Relaxed structures: I4/mmm Ba2HfS4(101) on I-4 InPS4(100)

4 cells of Ba2HfS4(101) on 3 of InPS4(100), with [1-3-1] along [011]; the film is strained by −1.7% and −4.0% in the plane and +1.6% along its normal. The learned potential PET-MAD placed the film on the substrate, for up to three pairs of terminations. DFT then relaxed up to 6 Å on each side of the interface, with the rest of the substrate held and the rest of the film rigid, and the same atoms of each slab alone.

The interface (40 Ba, 20 Hf, 21 In, 21 P and 164 S atoms), relaxed in r2SCAN+rVV10:
266
Lattice="5.6373 9.0581 0 -11.2745 9.0581 0 0 0 57.6" pbc="T T F"
S -7.481 7.943 6.928
S -1.844 7.943 6.928
S 3.793 7.943 6.928
S -4.297 5.667 7.082
S 1.341 5.667 7.082
S -4.297 14.725 7.082
P -3.051 6.724 8.085
P 2.586 6.724 8.085
P -3.051 15.782 8.085
In -6.093 8.206 8.93
In -0.456 8.206 8.93
In -6.093 17.264 8.93
S -1.564 5.721 9.241
S -7.201 14.779 9.241
S -1.564 14.779 9.241
S -9.459 7.907 9.64
S -3.822 7.907 9.64
S 1.816 7.907 9.64
S 1.068 3.353 9.743
S -4.569 12.412 9.743
S 1.068 12.412 9.743
S -1.405 1.204 10.002
S -7.042 10.263 10.002
S -1.405 10.263 10.002
P -0.01 2.244 11.083
In -2.82 4.534 11.085
In 2.818 4.534 11.085
P -5.648 11.303 11.083
P -0.01 11.303 11.083
In -2.82 13.592 11.085
S -9.944 10.203 12.158
S -4.306 10.203 12.158
S 1.331 10.203 12.158
S -1.091 3.345 12.438
S -6.728 12.403 12.438
S -1.091 12.403 12.438
S -7.365 7.874 12.56
S -1.728 7.874 12.56
S 3.909 7.874 12.56
S -4.167 5.713 12.818
S 1.47 5.713 12.818
S -4.167 14.771 12.818
In 0 0 13.909
P -8.456 6.794 13.909
P -2.819 6.794 13.909
P 2.819 6.794 13.909
In -5.637 9.058 13.909
In 0 9.058 13.909
S -7.107 5.713 14.999
S -1.47 5.713 14.999
S -7.107 14.771 14.999
S -9.547 7.874 15.257
S -3.909 7.874 15.257
S 1.728 7.874 15.257
S 1.091 3.345 15.379
S -4.547 12.403 15.379
S 1.091 12.403 15.379
S -1.349 1.184 15.636
S -6.986 10.242 15.636
S -1.349 10.242 15.636
P 0 2.265 16.727
In -2.819 4.529 16.727
In 2.819 4.529 16.727
P -5.637 11.323 16.727
P 0 11.323 16.727
In -2.819 13.587 16.727
S -9.926 10.242 17.818
S -4.289 10.242 17.818
S 1.349 10.242 17.818
S -1.091 3.345 18.076
S -6.728 12.403 18.076
S -1.091 12.403 18.076
S -7.365 7.874 18.197
S -1.728 7.874 18.197
S 3.909 7.874 18.197
S -4.167 5.713 18.455
S 1.47 5.713 18.455
S -4.167 14.771 18.455
In 0 0 19.546
P -8.456 6.794 19.546
P -2.819 6.794 19.546
P 2.819 6.794 19.546
In -5.637 9.058 19.546
In 0 9.058 19.546
S -7.107 5.713 20.637
S -1.47 5.713 20.637
S -7.107 14.771 20.637
S -3.956 7.849 20.883
S -9.539 7.873 20.902
S 1.74 7.915 20.874
S 1.167 12.324 21.005
S -4.537 12.651 21.11
S 1.105 2.973 21.236
S -1.342 10.272 21.243
S -6.874 10.34 21.305
S 4.334 9.961 21.508
In -8.371 13.373 22.262
In -2.748 4.441 22.362
P 0.059 11.264 22.362
P -5.531 11.433 22.42
In -2.721 13.684 22.481
P 0 1.977 22.686
S -2.011 7.964 23.337
S 1.342 10.152 23.51
S -4.11 10.438 23.455
S 1.595 5.966 23.634
S -0.961 12.407 23.723
S -1.147 3.217 23.842
S -6.713 12.387 23.814
S -7.085 8.134 23.921
S -10.087 10.033 24.002
S -3.936 5.415 24.285
In 0.196 8.085 24.356
S -3.764 14.843 24.419
S -6.69 15.962 24.519
P -2.584 6.8 24.947
P 2.775 6.388 25.314
In -5.354 9.253 25.3
P -7.942 6.934 25.353
S -0.852 6.289 25.876
In -5.591 17.696 25.976
S -6.575 5.768 26.227
S 1.989 8.071 26.182
S -3.482 7.991 26.314
S 2.688 4.755 26.479
S -8.912 8.056 26.795
Ba -0.163 3.728 27.535
S -5.11 10.273 27.484
Ba -3.088 12.831 27.46
S 4.369 9.8 27.71
S -3.038 4.937 27.948
S -5.592 14.502 27.945
Ba -5.42 7.036 28.856
Ba -7.103 11.914 28.892
Ba 3.07 6.921 29.025
Ba 1.505 11.395 28.965
S -1.413 11.091 29.469
S 0.267 5.98 29.719
S -9.731 10.983 29.69
S -2.466 15.1 29.843
S -2.583 7.904 29.867
Hf -2.185 5.529 30.169
Hf -4.824 14.624 30.241
Hf -0.611 1.003 30.308
S -1.567 3.183 30.428
Hf -3.488 10.043 30.404
S -4.436 12.238 30.36
S -5.532 16.884 30.477
S 2.591 9.283 31.014
S -5.776 9.235 31.098
S -4.463 4.943 31.189
S -7.263 13.967 31.251
Ba -0.121 8.442 32.113
Ba -1.565 13.135 32.142
Ba 1.22 4.077 32.161
Ba -8.57 8.532 32.164
S -0.08 1.177 32.746
S -1.524 5.728 32.717
S -2.791 10.164 32.684
S -4.288 14.712 32.774
Ba -2.784 2.823 33.408
Ba -4.194 7.352 33.408
Ba 4.262 7.352 33.408
Ba -5.603 11.881 33.408
S -6.932 6.611 34.383
S 1.524 6.611 34.383
S -8.341 11.14 34.383
S 0.115 11.14 34.383
Hf 0.619 1.36 35.131
S -0.089 3.624 35.13
Hf -0.791 5.889 35.131
S -9.954 8.153 35.13
S -1.498 8.153 35.13
Hf -2.2 10.418 35.131
S -2.908 12.682 35.13
Hf -3.609 14.947 35.131
S -3.108 5.175 35.885
S -4.517 9.704 35.885
S 3.939 9.704 35.885
S -5.926 14.233 35.885
Ba 2.608 4.429 36.854
Ba -7.258 8.958 36.854
Ba 1.198 8.958 36.854
Ba -0.211 13.487 36.854
S -0.105 6.089 37.52
S -9.97 10.618 37.52
S -1.514 10.618 37.52
S -2.924 15.147 37.52
Ba -1.403 3.227 38.181
Ba -2.812 7.756 38.181
Ba -4.221 12.285 38.181
Ba -5.631 16.814 38.181
S -5.55 7.014 39.156
S 2.905 7.014 39.156
S -6.96 11.543 39.156
S 1.496 11.543 39.156
S 1.292 4.028 39.903
Hf 0.591 6.293 39.904
S -8.573 8.557 39.903
S -0.117 8.557 39.903
Hf -9.275 10.822 39.904
Hf -0.819 10.822 39.904
S -1.526 13.086 39.903
Hf -2.228 15.351 39.904
S -0.317 1.049 40.658
S -1.726 5.578 40.658
S -3.136 10.107 40.658
S -4.545 14.637 40.658
Ba -4.467 4.832 41.627
Ba -5.876 9.361 41.627
Ba 2.58 9.361 41.627
Ba -7.285 13.89 41.627
S -7.179 6.492 42.292
S 1.276 6.493 42.292
S -8.589 11.022 42.292
S -0.133 11.022 42.292
Ba -0.021 3.63 42.953
Ba -9.887 8.159 42.953
Ba -1.431 8.159 42.953
Ba -2.84 12.689 42.953
S -2.76 2.889 43.928
S -4.169 7.418 43.928
S 4.287 7.418 43.928
S -5.578 11.947 43.928
S 2.674 4.431 44.675
Hf -6.484 6.696 44.676
Hf 1.972 6.696 44.676
S -7.191 8.96 44.675
S 1.264 8.96 44.675
Hf -7.893 11.225 44.676
Hf 0.563 11.225 44.676
S -0.145 13.489 44.675
S -0.345 5.982 45.431
S -10.21 10.511 45.431
S -1.754 10.511 45.431
S -3.163 15.04 45.431
Ba -4.5 9.762 46.31
Ba 3.956 9.762 46.31
Ba -3.083 5.267 46.543
Ba -5.902 14.325 46.543
S -5.791 6.956 47.071
S 2.665 6.956 47.071
S -7.159 11.394 47.079
S 1.297 11.394 47.079
Ba 1.281 4.023 47.69
Ba -8.636 8.495 47.731
Ba -0.181 8.495 47.731
Ba -1.538 13.081 47.69
S -3.076 7.979 48.631
S -5.895 17.037 48.631
S -1.454 2.973 48.663
S -4.273 12.031 48.663
Hf -6.633 11.588 49.419
Hf 1.823 11.588 49.419
Hf -5.394 7.038 49.457
Hf 3.062 7.039 49.457
S -4.216 4.906 49.827
S -7.615 6.285 49.788
S 0.84 6.285 49.788
S -8.949 10.957 49.84
S -0.493 10.957 49.84
S -7.035 13.964 49.827
S -5.996 9.326 50.39
S 2.459 9.326 50.39
Ba -0.293 1.059 50.699
Ba -3.112 10.117 50.699

The strained slab of I4/mmm Ba2HfS4(101) alone (40 Ba, 20 Hf and 80 S atoms), relaxed in r2SCAN+rVV10:
140
Lattice="5.6373 9.0581 0 -11.2745 9.0581 0 0 0 38.4" pbc="T T F"
Ba -0.18 3.565 7.674
Ba -3 12.637 7.673
S -2.896 5.025 7.907
S -4.408 9.903 7.919
S 4.046 9.892 7.922
S -5.72 14.087 7.912
Ba -5.262 6.975 8.955
Ba 3.186 6.968 8.969
Ba -6.828 11.443 9.166
Ba 1.63 11.449 9.16
S 0.382 5.936 9.55
S -2.445 15.023 9.548
S -9.709 10.982 9.591
S -1.253 11.009 9.587
Hf -0.646 0.941 10.223
Hf -2.027 5.501 10.198
S -2.514 7.822 10.24
Hf -3.457 10 10.218
Hf -4.844 14.558 10.2
S -5.368 16.869 10.282
S -1.421 3.198 10.579
S -4.236 12.256 10.579
S -4.373 4.901 11.18
S -5.751 9.188 11.179
S 2.689 9.197 11.181
S -7.192 13.94 11.187
Ba 1.307 4.038 12.162
Ba -8.536 8.529 12.226
Ba -0.081 8.529 12.233
Ba -1.51 13.1 12.161
S 0.038 1.119 12.733
S -1.383 5.717 12.725
S -2.776 10.173 12.728
S -4.198 14.772 12.728
Ba -2.695 2.812 13.417
Ba -4.104 7.342 13.417
Ba 4.352 7.342 13.417
Ba -5.513 11.871 13.417
S -6.842 6.6 14.392
S 1.614 6.6 14.392
S -8.252 11.129 14.392
S 0.204 11.129 14.392
Hf 0.708 1.349 15.14
S 0 3.613 15.139
Hf -0.701 5.878 15.14
S -9.865 8.142 15.139
S -1.409 8.142 15.139
Hf -2.111 10.407 15.14
S -2.818 12.671 15.139
Hf -3.52 14.936 15.14
S -3.018 5.164 15.895
S -4.428 9.693 15.895
S 4.028 9.693 15.895
S -5.837 14.222 15.895
Ba 2.697 4.418 16.863
Ba -7.168 8.947 16.863
Ba 1.288 8.947 16.863
Ba -0.122 13.476 16.863
S -0.016 6.078 17.529
S -9.881 10.607 17.529
S -1.425 10.607 17.529
S -2.834 15.136 17.529
Ba -1.313 3.216 18.19
Ba -2.723 7.745 18.19
Ba -4.132 12.274 18.19
Ba -5.541 16.803 18.19
S -5.461 7.003 19.165
S 2.995 7.003 19.165
S -6.87 11.533 19.165
S 1.586 11.533 19.165
S 1.382 4.017 19.912
Hf -7.776 6.282 19.913
Hf 0.68 6.282 19.913
S -8.483 8.546 19.912
S -0.028 8.546 19.912
Hf -9.185 10.811 19.913
Hf -0.729 10.811 19.913
S -1.437 13.075 19.912
S -0.228 1.038 20.667
S -1.637 5.568 20.667
S -3.046 10.097 20.667
S -4.455 14.626 20.667
Ba -4.377 4.821 21.636
Ba -5.787 9.351 21.636
Ba 2.669 9.351 21.636
Ba -7.196 13.88 21.636
S -7.09 6.482 22.302
S 1.366 6.482 22.302
S -8.499 11.011 22.302
S -0.044 11.011 22.302
Ba 0.068 3.62 22.963
Ba -9.797 8.149 22.963
Ba -1.341 8.149 22.963
Ba -2.751 12.678 22.963
S -2.67 2.878 23.938
S -4.08 7.407 23.938
S 4.376 7.407 23.938
S -5.489 11.936 23.938
Hf -6.394 6.685 24.686
Hf 2.061 6.685 24.686
S -7.102 8.95 24.684
S 1.354 8.95 24.684
Hf -7.804 11.214 24.686
Hf 0.652 11.214 24.686
S -8.511 13.479 24.684
S -0.056 13.479 24.684
S -0.255 5.971 25.44
S -10.121 10.5 25.44
S -1.665 10.5 25.44
S -3.074 15.029 25.44
Ba -4.411 9.751 26.319
Ba 4.045 9.751 26.319
Ba -2.994 5.256 26.552
Ba -5.812 14.314 26.552
S -5.701 6.945 27.08
S 2.755 6.945 27.08
S -7.07 11.383 27.088
S 1.386 11.383 27.088
Ba 1.37 4.013 27.699
Ba -8.547 8.484 27.741
Ba -0.091 8.484 27.741
Ba -1.449 13.071 27.699
S -2.987 7.968 28.64
S -5.805 17.026 28.64
S -1.365 2.963 28.672
S -4.184 12.021 28.672
Hf -6.544 11.577 29.428
Hf 1.912 11.577 29.428
Hf -5.304 7.028 29.466
Hf 3.152 7.028 29.466
S -4.127 4.895 29.836
S -7.526 6.274 29.797
S 0.93 6.274 29.797
S -8.86 10.946 29.849
S -0.404 10.946 29.849
S -6.945 13.953 29.836
S -5.907 9.315 30.399
S 2.549 9.315 30.399
Ba -0.204 1.048 30.708
Ba -3.022 10.107 30.708
